Relaxed structures: Rb2NbO3F

In Rb2NbO3F, every Rb atom was replaced by Na, K or Cs. Each began in the structure of Rb2NbO3F, and the atoms and the lattice relaxed within its symmetry.

Rb2NbO3F (I4mm), relaxed in r2SCAN (our DFT code):
{"group": "I4mm", "cell": {"a": 3.998, "c": 14.518}, "sites": [["F", "2a", 0, 0, 0.1963], ["Nb", "2a", 0, 0, 0.3521], ["O", "2a", 0, 0, 0.4769], ["O", "4b", 0, 0.5, 0.3372], ["Rb", "2a", 0, 0, 0.0007], ["Rb", "2a", 0, 0, 0.691]]}

Rb2NbO3F (I4mm), relaxed in vdW-DF3-opt1 (Quantum ESPRESSO):
{"group": "I4mm", "cell": {"a": 3.988, "c": 14.297}, "sites": [["F", "2a", 0, 0, 0.1947], ["Nb", "2a", 0, 0, 0.3522], ["O", "2a", 0, 0, 0.4796], ["O", "4b", 0, 0.5, 0.3372], ["Rb", "2a", 0, 0, 0.0004], ["Rb", "2a", 0, 0, 0.6902]]}

Na2NbO3F (I4mm), unstable to distortion according to a learned potential, relaxed in PBEsol (our DFT code):
{"group": "I4mm", "cell": {"a": 3.913, "c": 12.138}, "sites": [["F", "2a", 0, 0, 0.1743], ["Na", "2a", 0, 0, 0.6948], ["Na", "2a", 0, 0, 0.9962], ["Nb", "2a", 0, 0, 0.354], ["O", "2a", 0, 0, 0.5036], ["O", "4b", 0, 0.5, 0.3343]]}

Na2NbO3F (I4mm), unstable to distortion according to a learned potential, relaxed in vdW-DF3-opt1 (Quantum ESPRESSO):
{"group": "I4mm", "cell": {"a": 3.91, "c": 12.093}, "sites": [["F", "2a", 0, 0, 0.1735], ["Na", "2a", 0, 0, 0.6951], ["Na", "2a", 0, 0, 0.9958], ["Nb", "2a", 0, 0, 0.3542], ["O", "2a", 0, 0, 0.5047], ["O", "4b", 0, 0.5, 0.334]]}

K2NbO3F (I4mm), relaxed in r2SCAN (our DFT code):
{"group": "I4mm", "cell": {"a": 3.957, "c": 13.703}, "sites": [["F", "2a", 0, 0, 0.1886], ["K", "2a", 0, 0, 0.6921], ["K", "2a", 0, 0, 0.9986], ["Nb", "2a", 0, 0, 0.3532], ["O", "2a", 0, 0, 0.4859], ["O", "4b", 0, 0.5, 0.3365]]}

K2NbO3F (I4mm), relaxed in PBEsol (our DFT code):
{"group": "I4mm", "cell": {"a": 3.95, "c": 13.627}, "sites": [["F", "2a", 0, 0, 0.1885], ["K", "2a", 0, 0, 0.6928], ["K", "2a", 0, 0, 0.9978], ["Nb", "2a", 0, 0, 0.353], ["O", "2a", 0, 0, 0.4865], ["O", "4b", 0, 0.5, 0.3364]]}

K2NbO3F (I4mm), relaxed in vdW-DF3-opt1 (Quantum ESPRESSO):
{"group": "I4mm", "cell": {"a": 3.947, "c": 13.548}, "sites": [["F", "2a", 0, 0, 0.1875], ["K", "2a", 0, 0, 0.6917], ["K", "2a", 0, 0, 0.9982], ["Nb", "2a", 0, 0, 0.3533], ["O", "2a", 0, 0, 0.488], ["O", "4b", 0, 0.5, 0.3363]]}

Cs2NbO3F (I4mm), unstable to distortion according to a learned potential, relaxed in vdW-DF3-opt1 (Quantum ESPRESSO):
{"group": "I4mm", "cell": {"a": 4.036, "c": 15.398}, "sites": [["Cs", "2a", 0, 0, 0.0034], ["Cs", "2a", 0, 0, 0.6889], ["F", "2a", 0, 0, 0.2058], ["Nb", "2a", 0, 0, 0.3503], ["O", "2a", 0, 0, 0.4681], ["O", "4b", 0, 0.5, 0.3374]]}

Cs2NbO3F (I4mm), held on the lattice of Rb2NbO3F, relaxed in r2SCAN (our DFT code):
{"group": "I4mm", "cell": {"a": 3.998, "c": 14.522}, "sites": [["Cs", "2a", 0, 0, 0.006], ["Cs", "2a", 0, 0, 0.683], ["F", "2a", 0, 0, 0.2019], ["Nb", "2a", 0, 0, 0.3509], ["O", "2a", 0, 0, 0.4749], ["O", "4b", 0, 0.5, 0.3373]]}

Cs2NbO3F (I4mm), held on the lattice of Rb2NbO3F, relaxed in vdW-DF3-opt1 (Quantum ESPRESSO):
{"group": "I4mm", "cell": {"a": 3.988, "c": 14.301}, "sites": [["Cs", "2a", 0, 0, 0.0053], ["Cs", "2a", 0, 0, 0.6831], ["F", "2a", 0, 0, 0.2003], ["Nb", "2a", 0, 0, 0.3509], ["O", "2a", 0, 0, 0.4772], ["O", "4b", 0, 0.5, 0.3373]]}
